Relaxed structures from a DFT study of perovskite CaTiO3; (110) film at +2% biaxial strain

They can include metastable forms, forms that only their symmetry keeps from distorting, and reference structures, such as a clean host or a free molecule. Many lattices were held, and may come from another functional. Learned potentials proposed many of the starting structures, and made any amorphous part.

A crystal, started in the perovskite structure (CaTiO3), relaxed in PBEsol while clamped as a (110) film:
{"group": "Pna2_1", "cell": {"a": 5.487, "b": 5.276, "c": 7.76}, "sites": [["Ca", "4a", 0.0478, 0.9867, 0.0004], ["O", "4a", 0.0204, 0.5781, 0.4917], ["O", "4a", 0.2079, 0.2062, 0.2848], ["O", "4a", 0.2091, 0.2079, 0.7018], ["Ti", "4a", 0.0053, 0.4956, 0.7564]]}

A crystal, started in the perovskite structure (CaTiO3), relaxed in r2SCAN+rVV10 while clamped as a (110) film:
{"group": "Pna2_1", "cell": {"a": 5.494, "b": 5.286, "c": 7.77}, "sites": [["Ca", "4a", 0.046, 0.9876, 0.0003], ["O", "4a", 0.0195, 0.5758, 0.4919], ["O", "4a", 0.2076, 0.2059, 0.2838], ["O", "4a", 0.2093, 0.2078, 0.7035], ["Ti", "4a", 0.0045, 0.4961, 0.7556]]}

A crystal, started in the perovskite structure (CaTiO3), relaxed in LDA while clamped as a (110) film:
{"group": "Pna2_1", "cell": {"a": 5.434, "b": 5.217, "c": 7.685}, "sites": [["Ca", "4a", 0.0499, 0.9868, 0.9996], ["O", "4a", 0.0211, 0.5784, 0.4934], ["O", "4a", 0.2052, 0.2038, 0.286], ["O", "4a", 0.2076, 0.2051, 0.7022], ["Ti", "4a", 0.0032, 0.4968, 0.7539]]}
